Relaxed structures from a DFT study of Ta(NMe2)5 adsorbed on α-quartz SiO2(0001) with 9.7 geminal silanols per nm²

They can include metastable forms and reference structures, such as a clean host or a free molecule. Learned potentials proposed many of the starting structures, and made any amorphous part.

A slab (C10H58N5O84Si35Ta), relaxed in r2SCAN+rVV10 with the first 56 atoms held:
193
Lattice="12.8783 0 0 -6.4392 11.153 0 0 0 33" pbc="T T F"
O 4.898 0.035 5
H 0.004 0.703 5.009
O 0.299 1.628 5
H 8.283 2.296 5.009
O 8.578 3.221 5
H 3.683 3.89 5.009
O 3.978 4.815 5
H -0.916 5.483 5.009
O -0.621 6.408 5
H 7.363 7.076 5.009
O 7.658 8.001 5
H 2.764 8.669 5.009
O 3.058 9.595 5
H -1.836 10.263 5.009
H 6.634 0.006 5.192
H 2.035 1.599 5.192
H 10.314 3.192 5.192
H 5.714 4.786 5.192
H 1.115 6.379 5.192
H -3.485 7.972 5.192
H 4.794 9.565 5.192
O 7.541 0.274 5.441
O 2.942 1.867 5.441
O -1.658 3.46 5.441
O 6.621 5.053 5.441
O 2.022 6.647 5.441
O -2.578 8.24 5.441
O 5.701 9.833 5.441
Si 4.106 0.968 6.098
Si -0.493 2.562 6.098
Si 7.786 4.155 6.098
Si 3.187 5.748 6.098
Si -1.413 7.341 6.098
Si 6.866 8.935 6.098
Si 2.267 10.528 6.098
O 9.677 0.513 6.697
O 5.077 2.107 6.697
O 0.478 3.7 6.697
O 8.757 5.293 6.697
O 4.157 6.887 6.697
O -0.442 8.48 6.697
O -5.042 10.073 6.697
O -0.869 1.538 7.291
O 7.41 3.131 7.291
O 2.81 4.724 7.291
O -1.789 6.317 7.291
O 6.49 7.911 7.291
O 1.891 9.504 7.291
O -2.709 11.097 7.291
Si 10.744 0.739 7.89
Si 6.144 2.333 7.89
Si 1.545 3.926 7.89
Si -3.054 5.519 7.89
Si 5.224 7.113 7.89
Si 0.625 8.706 7.89
Si -3.974 10.299 7.89
O 6.622 0.913 8.48
O 2.017 2.507 8.487
O 10.298 4.099 8.483
O 5.694 5.693 8.488
O 1.095 7.286 8.488
O -3.502 8.879 8.485
O 4.777 10.471 8.481
O 10.066 1.573 9.096
O 5.467 3.166 9.097
O 0.865 4.761 9.095
O 9.146 6.353 9.095
O 4.544 7.948 9.094
O -0.053 9.542 9.094
O -4.652 11.135 9.095
Si 1.747 1.476 9.701
Si 10.026 3.068 9.697
Si 5.426 4.661 9.701
Si 0.826 6.254 9.701
Si -3.773 7.847 9.698
Si 4.506 9.443 9.697
Si -0.09 11.037 9.695
O 4.896 0.101 10.365
O 0.296 1.685 10.379
O 8.572 3.278 10.37
O 3.973 4.864 10.378
O -0.626 6.459 10.381
O 7.651 8.052 10.371
O 3.056 9.654 10.375
O 7.487 0.121 10.818
O 2.889 1.714 10.821
O -1.712 3.304 10.819
O 6.569 4.898 10.821
O 1.971 6.491 10.818
O -2.631 8.084 10.818
O 5.65 9.682 10.813
Si 4.189 1.032 11.482
Si -0.414 2.627 11.486
Si 7.87 4.217 11.483
Si 3.268 5.808 11.486
Si -1.334 7.403 11.488
Si 6.947 8.998 11.478
Si 2.348 10.596 11.484
O 9.85 0.543 11.989
O 5.253 2.128 11.998
O 0.65 3.728 11.989
O 8.941 5.31 11.988
O 4.342 6.9 11.986
O -0.262 8.498 11.987
O -4.857 10.089 11.976
O 3.747 0.185 12.784
O -0.863 1.799 12.801
O 7.425 3.385 12.795
O 2.813 4.986 12.802
O -1.787 6.581 12.805
O 6.494 8.175 12.792
O 1.899 9.765 12.796
Si 10.764 0.893 13.283
Si 6.169 2.492 13.286
Si 1.562 4.079 13.284
Si -3.033 5.669 13.287
Si 5.247 7.268 13.281
Si 0.649 8.859 13.28
Si -3.945 10.441 13.271
O 6.898 1.243 14.012
O 2.299 2.823 13.987
O -2.288 4.422 14
O 5.991 6.025 14.001
O 1.388 7.611 13.997
O -3.211 9.189 13.984
O 5.061 10.79 13.985
H 6.485 0.376 14.196
H 1.888 1.951 14.163
H 10.182 3.555 14.193
H 5.589 5.151 14.181
H 0.978 6.744 14.188
H -3.628 8.33 14.194
H 4.651 9.921 14.174
O 1.572 0.193 14.273
H 8.89 1.594 14.294
O 9.844 1.788 14.299
H 4.309 3.21 14.308
O 5.259 3.42 14.282
H -0.31 4.777 14.3
O 0.644 4.976 14.299
H 7.954 6.363 14.276
O 8.909 6.555 14.295
H 3.355 7.968 14.26
O 4.309 8.166 14.277
H -1.232 9.562 14.269
O -0.277 9.758 14.285
H -5.821 11.151 14.275
H 3.907 1.224 15.381
H 7.024 8.296 15.62
H -2.059 10.798 16.031
H 6.452 9.913 16.08
H -0.429 1.361 16.159
C 4.259 0.698 16.282
H 1.258 1.882 16.359
H -1.581 8.32 16.395
H 5.248 1.115 16.526
C 6.632 8.906 16.453
H -3.279 7.851 16.596
H 5.665 8.463 16.73
C 0.347 1.632 16.895
H 3.061 2.927 17.029
C -2.377 8.128 17.134
N 3.336 0.848 17.381
H -0.018 2.537 17.406
H 7.87 6.833 17.505
N 7.542 8.934 17.572
H -2.045 7.262 17.729
H 5.014 11.024 17.724
N 0.582 0.554 17.827
C 3.305 2.222 17.839
H -0.592 9.938 17.799
N -2.605 9.288 17.966
H 4.287 2.518 18.236
C 7.602 7.634 18.211
Ta -4.228 10.517 18.183
C 12.205 0.186 18.463
H 2.563 2.355 18.627
H 6.623 7.371 18.639
C -1.348 9.707 18.565
H 11.78 1.04 19.01
H 8.339 7.626 19.015
H -0.931 8.909 19.197
H 5.908 10.52 19.17
H -1.484 10.595 19.183
N -4.225 10.639 20.165
H 1.175 1.311 20.262
H -3.182 8.844 20.494
C 1.644 0.587 20.924
C -3.653 9.647 21.058
H 2.418 1.1 21.511
H 0.885 0.223 21.631
H -4.425 9.212 21.707
H -2.894 10.1 21.711

A slab (C10H58N5O84Si35Ta), relaxed in r2SCAN+rVV10 with the first 56 atoms held:
193
Lattice="12.8783 0 0 -6.4392 11.153 0 0 0 33" pbc="T T F"
O 4.898 0.035 5
H 0.004 0.703 5.009
O 0.299 1.628 5
H 8.283 2.296 5.009
O 8.578 3.221 5
H 3.683 3.89 5.009
O 3.978 4.815 5
H -0.916 5.483 5.009
O -0.621 6.408 5
H 7.363 7.076 5.009
O 7.658 8.001 5
H 2.764 8.669 5.009
O 3.058 9.595 5
H -1.836 10.263 5.009
H 6.634 0.006 5.192
H 2.035 1.599 5.192
H 10.314 3.192 5.192
H 5.714 4.786 5.192
H 1.115 6.379 5.192
H -3.485 7.972 5.192
H 4.794 9.565 5.192
O 7.541 0.274 5.441
O 2.942 1.867 5.441
O -1.658 3.46 5.441
O 6.621 5.053 5.441
O 2.022 6.647 5.441
O -2.578 8.24 5.441
O 5.701 9.833 5.441
Si 4.106 0.968 6.098
Si -0.493 2.562 6.098
Si 7.786 4.155 6.098
Si 3.187 5.748 6.098
Si -1.413 7.341 6.098
Si 6.866 8.935 6.098
Si 2.267 10.528 6.098
O 9.677 0.513 6.697
O 5.077 2.107 6.697
O 0.478 3.7 6.697
O 8.757 5.293 6.697
O 4.157 6.887 6.697
O -0.442 8.48 6.697
O -5.042 10.073 6.697
O -0.869 1.538 7.291
O 7.41 3.131 7.291
O 2.81 4.724 7.291
O -1.789 6.317 7.291
O 6.49 7.911 7.291
O 1.891 9.504 7.291
O -2.709 11.097 7.291
Si 10.744 0.739 7.89
Si 6.144 2.333 7.89
Si 1.545 3.926 7.89
Si -3.054 5.519 7.89
Si 5.224 7.113 7.89
Si 0.625 8.706 7.89
Si -3.974 10.299 7.89
O 6.622 0.913 8.48
O 2.017 2.506 8.486
O 10.298 4.099 8.483
O 5.694 5.693 8.489
O 1.095 7.286 8.487
O -3.502 8.879 8.485
O 4.776 10.471 8.482
O 10.066 1.573 9.096
O 5.467 3.167 9.097
O 0.866 4.761 9.095
O 9.146 6.353 9.095
O 4.544 7.948 9.094
O -0.053 9.542 9.095
O -4.652 11.135 9.095
Si 1.748 1.476 9.701
Si 10.026 3.068 9.697
Si 5.426 4.66 9.702
Si 0.827 6.254 9.701
Si -3.773 7.847 9.699
Si 4.506 9.443 9.698
Si -0.09 11.037 9.695
O 4.896 0.099 10.367
O 0.297 1.685 10.38
O 8.573 3.278 10.369
O 3.973 4.862 10.38
O -0.625 6.461 10.38
O 7.652 8.053 10.371
O 3.057 9.654 10.378
O 7.488 0.122 10.817
O 2.89 1.715 10.82
O -1.712 3.304 10.819
O 6.569 4.897 10.822
O 1.972 6.492 10.817
O -2.631 8.084 10.819
O 5.652 9.684 10.812
Si 4.191 1.033 11.482
Si -0.414 2.627 11.487
Si 7.87 4.217 11.483
Si 3.268 5.809 11.487
Si -1.333 7.404 11.488
Si 6.948 8.999 11.478
Si 2.347 10.596 11.485
O 9.85 0.544 11.991
O 5.255 2.128 11.996
O 0.649 3.73 11.99
O 8.942 5.31 11.989
O 4.343 6.9 11.986
O -0.263 8.501 11.988
O -4.856 10.09 11.977
O 3.747 0.19 12.786
O -0.863 1.8 12.801
O 7.427 3.383 12.795
O 2.811 4.989 12.803
O -1.784 6.58 12.804
O 6.494 8.176 12.792
O 1.896 9.768 12.798
Si 10.764 0.895 13.284
Si 6.168 2.494 13.286
Si 1.561 4.082 13.285
Si -3.031 5.669 13.287
Si 5.247 7.27 13.281
Si 0.646 8.862 13.281
Si -3.944 10.443 13.272
O 6.89 1.247 14.019
O 2.298 2.825 13.987
O -2.286 4.422 14
O 5.991 6.029 14.003
O 1.386 7.613 13.997
O -3.207 9.191 13.984
O 5.059 10.791 13.988
H 6.477 0.379 14.2
H 1.889 1.953 14.162
H 10.184 3.554 14.193
H 5.589 5.152 14.179
H 0.977 6.746 14.189
H -3.624 8.332 14.193
H 4.649 9.921 14.173
H 0.62 0 14.279
O 1.574 0.194 14.275
H 8.892 1.596 14.299
O 9.845 1.791 14.3
H 4.308 3.219 14.303
O 5.257 3.428 14.275
H -0.311 4.779 14.3
O 0.642 4.977 14.301
H 7.959 6.366 14.279
O 8.914 6.558 14.295
H 3.353 7.97 14.257
O 4.307 8.169 14.274
H -1.236 9.562 14.271
O -0.282 9.759 14.286
H 3.877 1.3 15.414
H 7.071 8.281 15.59
H -0.47 1.332 16.133
H 6.46 9.883 16.056
H -2.066 10.875 16.051
C 4.229 0.771 16.313
H 1.205 1.881 16.356
H -1.521 8.408 16.417
C 6.664 8.878 16.425
H 5.207 1.204 16.573
H -3.214 7.905 16.578
H 5.706 8.412 16.698
C 0.293 1.61 16.88
H 2.97 2.967 17.062
C -2.328 8.194 17.137
N 3.29 0.892 17.403
H -0.093 2.503 17.396
H 7.954 6.831 17.459
N 7.569 8.922 17.546
H -1.992 7.328 17.729
H 4.983 10.965 17.662
N 0.538 0.526 17.804
H -0.598 10.045 17.845
C 3.222 2.262 17.87
N -2.595 9.34 17.975
C 7.663 7.618 18.172
Ta -4.249 10.529 18.18
H 4.191 2.578 18.282
C 12.159 0.125 18.417
H 6.691 7.324 18.596
C -1.358 9.785 18.596
H 2.468 2.371 18.651
H 11.713 0.96 18.975
H 8.399 7.621 18.977
H 5.869 10.447 19.108
H -0.93 8.991 19.225
H -1.526 10.661 19.225
N -4.275 10.632 20.162
H 1.076 1.276 20.265
H -3.19 8.861 20.487
C 1.55 0.553 20.926
C -3.69 9.644 21.053
H 2.299 1.076 21.537
H 0.786 0.159 21.61
H -4.46 9.18 21.685
H -2.954 10.109 21.723

A slab (C10H58N5O84Si35Ta), relaxed in r2SCAN+rVV10 with the first 56 atoms held:
193
Lattice="12.8783 0 0 -6.4392 11.153 0 0 0 33" pbc="T T F"
O 4.898 0.035 5
H 0.004 0.703 5.009
O 0.299 1.628 5
H 8.283 2.296 5.009
O 8.578 3.221 5
H 3.683 3.89 5.009
O 3.978 4.815 5
H -0.916 5.483 5.009
O -0.621 6.408 5
H 7.363 7.076 5.009
O 7.658 8.001 5
H 2.764 8.669 5.009
O 3.058 9.595 5
H -1.836 10.263 5.009
H 6.634 0.006 5.192
H 2.035 1.599 5.192
H 10.314 3.192 5.192
H 5.714 4.786 5.192
H 1.115 6.379 5.192
H -3.485 7.972 5.192
H 4.794 9.565 5.192
O 7.541 0.274 5.441
O 2.942 1.867 5.441
O -1.658 3.46 5.441
O 6.621 5.053 5.441
O 2.022 6.647 5.441
O -2.578 8.24 5.441
O 5.701 9.833 5.441
Si 4.106 0.968 6.098
Si -0.493 2.562 6.098
Si 7.786 4.155 6.098
Si 3.187 5.748 6.098
Si -1.413 7.341 6.098
Si 6.866 8.935 6.098
Si 2.267 10.528 6.098
O 9.677 0.513 6.697
O 5.077 2.107 6.697
O 0.478 3.7 6.697
O 8.757 5.293 6.697
O 4.157 6.887 6.697
O -0.442 8.48 6.697
O -5.042 10.073 6.697
O -0.869 1.538 7.291
O 7.41 3.131 7.291
O 2.81 4.724 7.291
O -1.789 6.317 7.291
O 6.49 7.911 7.291
O 1.891 9.504 7.291
O -2.709 11.097 7.291
Si 10.744 0.739 7.89
Si 6.144 2.333 7.89
Si 1.545 3.926 7.89
Si -3.054 5.519 7.89
Si 5.224 7.113 7.89
Si 0.625 8.706 7.89
Si -3.974 10.299 7.89
O 6.645 0.912 8.461
O 2.011 2.506 8.49
O 10.3 4.107 8.502
O 5.688 5.69 8.485
O 1.096 7.287 8.489
O -3.506 8.88 8.488
O 4.783 10.475 8.486
O 10.062 1.575 9.091
O 5.466 3.16 9.098
O 0.865 4.759 9.095
O 9.135 6.364 9.091
O 4.557 7.954 9.1
O -0.066 9.537 9.086
O -4.654 11.132 9.097
Si 1.73 1.472 9.701
Si 10.022 3.063 9.706
Si 5.42 4.656 9.698
Si 0.823 6.252 9.698
Si -3.776 7.856 9.708
Si 4.515 9.449 9.706
Si -0.104 11.037 9.666
O 4.865 0.129 10.278
O 0.272 1.67 10.367
O 8.558 3.267 10.36
O 3.962 4.85 10.367
O -0.629 6.45 10.377
O 7.675 8.099 10.424
O 3.056 9.663 10.371
O 7.443 0.095 10.82
O 2.859 1.71 10.837
O -1.726 3.284 10.842
O 6.562 4.897 10.818
O 1.965 6.485 10.819
O -2.62 8.088 10.815
O 5.651 9.698 10.83
Si 4.187 1.025 11.437
Si -0.436 2.577 11.504
Si 7.86 4.206 11.475
Si 3.257 5.788 11.48
Si -1.333 7.396 11.484
Si 6.943 9.034 11.531
Si 2.323 10.596 11.471
O 9.779 0.586 11.965
O 5.25 2.124 11.952
O 0.638 3.662 12.025
O 8.944 5.288 11.976
O 4.338 6.873 11.981
O -0.256 8.483 11.987
O -4.898 10.136 12.088
O 3.812 0.125 12.717
O -0.89 1.723 12.798
O 7.406 3.379 12.788
O 2.798 4.96 12.79
O -1.789 6.571 12.799
O 6.46 8.176 12.814
O 1.901 9.751 12.788
Si 10.694 0.877 13.276
Si 6.144 2.481 13.255
Si 1.563 4.044 13.298
Si -3.035 5.655 13.274
Si 5.231 7.24 13.283
Si 0.655 8.845 13.276
Si -3.88 10.444 13.317
O 6.864 1.234 13.994
O 2.33 2.823 14.029
O -2.296 4.423 14.013
O 6.005 6.002 13.988
O 1.386 7.593 13.999
O -3.163 9.148 13.981
O 4.833 10.73 14.01
H -3.591 8.28 14.131
H 4.408 9.863 14.128
H 6.461 0.359 14.159
H 1.984 1.921 14.225
H 4.257 3.207 14.223
O 5.215 3.395 14.246
H 10.184 3.538 14.167
H 5.6 5.128 14.164
H 7.933 6.361 14.212
H 0.977 6.72 14.171
H 8.859 1.659 14.282
O 9.813 1.85 14.265
H -0.314 4.767 14.284
O 0.642 4.954 14.303
O 8.89 6.549 14.263
H 3.309 7.851 14.262
O 4.259 8.069 14.305
H -1.224 9.535 14.278
O -0.271 9.74 14.289
O 1.826 0.216 14.425
H 6.648 9.344 15.248
H -4.695 10.985 15.364
H 3.97 0.122 15.852
H -1.777 7.767 15.912
H 12.529 0.324 16.096
H 7.824 8.317 16.095
H 4.083 1.858 16.195
C 7.082 9.105 16.224
H 5.459 0.795 16.525
C 4.362 0.859 16.554
H -3.28 7.445 16.789
N -5.182 10.308 16.801
C -2.242 7.749 16.909
H 6.275 8.716 16.856
H -0.148 9.317 16.864
C 0.232 0.189 17.013
H 0.702 1.139 17.266
H -1.727 6.967 17.485
N -2.131 9.054 17.537
C -0.731 9.344 17.794
H 5.975 11.07 17.817
N 3.848 0.633 17.896
Ta -3.713 10.118 18.214
H -0.613 10.324 18.251
H -0.293 8.596 18.472
H 4.274 2.574 18.619
H 5.612 1.431 18.728
C 4.519 1.521 18.82
H 1.794 1.766 18.987
H 6.736 7.348 19.088
N -4.307 8.388 19.102
H 6.589 9.114 19.13
H 9.033 6.333 19.272
H -2.479 7.444 19.499
C 7.176 8.269 19.494
C -3.543 7.307 19.682
H 4.247 1.291 19.848
N -4.325 11.048 19.91
C 1.685 1.284 19.957
H 0.631 1.346 20.26
H 7.061 8.231 20.587
H 2.264 1.868 20.686
H -3.696 7.251 20.771
H -3.966 9.485 21.271
C -4.27 10.529 21.263
H -5.246 10.615 21.761
H -3.553 11.097 21.875

A slab (C10H58N5O84Si35Ta), relaxed in r2SCAN+rVV10 with the first 56 atoms held:
193
Lattice="12.8783 0 0 -6.4392 11.153 0 0 0 33" pbc="T T F"
O 4.898 0.035 5
H 0.004 0.703 5.009
O 0.299 1.628 5
H 8.283 2.296 5.009
O 8.578 3.221 5
H 3.683 3.89 5.009
O 3.978 4.815 5
H -0.916 5.483 5.009
O -0.621 6.408 5
H 7.363 7.076 5.009
O 7.658 8.001 5
H 2.764 8.669 5.009
O 3.058 9.595 5
H -1.836 10.263 5.009
H 6.634 0.006 5.192
H 2.035 1.599 5.192
H 10.314 3.192 5.192
H 5.714 4.786 5.192
H 1.115 6.379 5.192
H -3.485 7.972 5.192
H 4.794 9.565 5.192
O 7.541 0.274 5.441
O 2.942 1.867 5.441
O -1.658 3.46 5.441
O 6.621 5.053 5.441
O 2.022 6.647 5.441
O -2.578 8.24 5.441
O 5.701 9.833 5.441
Si 4.106 0.968 6.098
Si -0.493 2.562 6.098
Si 7.786 4.155 6.098
Si 3.187 5.748 6.098
Si -1.413 7.341 6.098
Si 6.866 8.935 6.098
Si 2.267 10.528 6.098
O 9.677 0.513 6.697
O 5.077 2.107 6.697
O 0.478 3.7 6.697
O 8.757 5.293 6.697
O 4.157 6.887 6.697
O -0.442 8.48 6.697
O -5.042 10.073 6.697
O -0.869 1.538 7.291
O 7.41 3.131 7.291
O 2.81 4.724 7.291
O -1.789 6.317 7.291
O 6.49 7.911 7.291
O 1.891 9.504 7.291
O -2.709 11.097 7.291
Si 10.744 0.739 7.89
Si 6.144 2.333 7.89
Si 1.545 3.926 7.89
Si -3.054 5.519 7.89
Si 5.224 7.113 7.89
Si 0.625 8.706 7.89
Si -3.974 10.299 7.89
O 6.622 0.913 8.481
O 2.017 2.507 8.487
O 10.298 4.099 8.484
O 5.694 5.693 8.488
O 1.095 7.286 8.488
O -3.502 8.879 8.485
O 4.777 10.471 8.481
O 10.066 1.573 9.096
O 5.467 3.166 9.097
O 0.865 4.761 9.095
O 9.146 6.353 9.095
O 4.544 7.948 9.094
O -0.053 9.542 9.095
O -4.652 11.135 9.095
Si 1.748 1.476 9.701
Si 10.027 3.068 9.697
Si 5.426 4.66 9.702
Si 0.826 6.254 9.701
Si -3.773 7.847 9.698
Si 4.506 9.443 9.697
Si -0.09 11.037 9.695
O 4.897 0.1 10.366
O 0.297 1.685 10.38
O 8.573 3.277 10.37
O 3.974 4.863 10.38
O -0.626 6.459 10.38
O 7.652 8.053 10.371
O 3.056 9.655 10.376
O 7.488 0.121 10.819
O 2.89 1.714 10.821
O -1.712 3.304 10.819
O 6.569 4.897 10.821
O 1.971 6.49 10.818
O -2.63 8.084 10.818
O 5.651 9.683 10.813
Si 4.19 1.032 11.482
Si -0.413 2.626 11.487
Si 7.87 4.217 11.483
Si 3.267 5.808 11.487
Si -1.334 7.403 11.488
Si 6.947 8.998 11.478
Si 2.348 10.595 11.485
O 9.851 0.542 11.991
O 5.254 2.128 11.997
O 0.651 3.727 11.991
O 8.942 5.309 11.988
O 4.341 6.901 11.986
O -0.262 8.498 11.987
O -4.857 10.09 11.978
O 3.748 0.187 12.785
O -0.862 1.798 12.802
O 7.426 3.384 12.795
O 2.813 4.987 12.803
O -1.786 6.58 12.804
O 6.494 8.175 12.792
O 1.899 9.764 12.797
Si 10.765 0.893 13.285
Si 6.169 2.493 13.286
Si 1.562 4.08 13.286
Si -3.032 5.668 13.286
Si 5.247 7.269 13.281
Si 0.648 8.859 13.28
Si -3.945 10.443 13.272
O 6.895 1.245 14.015
O 2.298 2.825 13.992
O -2.286 4.422 13.999
O 5.99 6.026 14.001
O 1.387 7.611 13.998
O -3.21 9.191 13.985
O 5.061 10.79 13.99
H 6.482 0.377 14.197
H 1.89 1.953 14.165
H 10.184 3.554 14.193
H 5.588 5.15 14.179
H 0.977 6.744 14.189
H -3.627 8.332 14.194
H 4.651 9.921 14.175
H 0.62 0.001 14.277
O 1.574 0.195 14.274
H 8.891 1.595 14.297
O 9.845 1.79 14.3
H 4.308 3.214 14.304
O 5.258 3.422 14.279
H -0.311 4.779 14.299
O 0.642 4.978 14.299
H 7.955 6.362 14.276
O 8.911 6.554 14.295
H 3.355 7.969 14.26
O 4.308 8.167 14.276
H -1.233 9.563 14.269
O -0.279 9.759 14.284
H 3.895 1.271 15.422
H 7.072 8.249 15.591
H -2.055 10.829 16.023
H 6.484 9.857 16.064
H -0.423 1.316 16.17
C 4.255 0.722 16.305
H 1.259 1.847 16.39
H -1.519 8.324 16.376
C 6.676 8.849 16.429
H 5.242 1.14 16.558
H -3.214 7.838 16.558
H 5.713 8.395 16.705
C 0.347 1.579 16.915
H 3.034 2.915 17.115
C -2.319 8.118 17.106
N 3.335 0.831 17.412
H -0.028 2.47 17.443
H 7.948 6.782 17.447
N 7.588 8.876 17.546
H -1.984 7.25 17.694
H 5.027 10.936 17.692
N 0.587 0.484 17.826
H -0.563 9.953 17.789
C 3.286 2.191 17.906
N -2.565 9.268 17.946
C 7.669 7.567 18.166
Ta -4.208 10.468 18.18
H 4.263 2.49 18.314
C 12.209 0.088 18.444
H 6.696 7.283 18.592
C -1.315 9.7 18.551
H 2.541 2.294 18.697
H 11.771 0.924 19.008
H 8.409 7.559 18.967
H 5.916 10.407 19.132
H -0.886 8.902 19.173
H -1.466 10.578 19.181
N -4.217 10.562 20.163
H 1.144 1.209 20.28
H -3.142 8.781 20.471
C 1.624 0.485 20.935
C -3.625 9.57 21.045
H 2.383 1.005 21.535
H 0.867 0.095 21.63
H -4.389 9.116 21.691
H -2.872 10.03 21.701
